Relaxed point defects in Gd5Ni2 (C2/c)

Each is one defect in a periodic cell, named by the atoms that it adds and removes. Nearby atoms may have rearranged, and its site needn't be the most stable one. Unless it was free, the lattice is the bulk crystal's, which may come from another functional.

One interstitial H atom (Gd10HNi4, net moment 78.2 μB), relaxed in r2SCAN with the lattice free:
15
Lattice="-0.0129 6.3759 -0.0148 -7.439 -9.5322 -6.9198 6.5835 15.8934 13.8217" pbc="T T T"
H -3.72 -1.564 -3.462
Gd -3.276 2.757 -2.201
Gd -4.603 -0.451 -1.301
Ni -1.732 4.427 -0.532
Gd -1.648 0.623 0.582
Gd -0.204 3.667 1.728
Gd 1.232 7.01 2.881
Ni -2.164 8.351 2.917
Ni 1.308 4.415 3.981
Gd -2.088 5.756 4.017
Gd -0.652 9.099 5.169
Gd 0.792 12.143 6.316
Ni 0.876 8.339 7.43
Gd 3.747 13.217 8.199
Gd 2.42 10.009 9.099
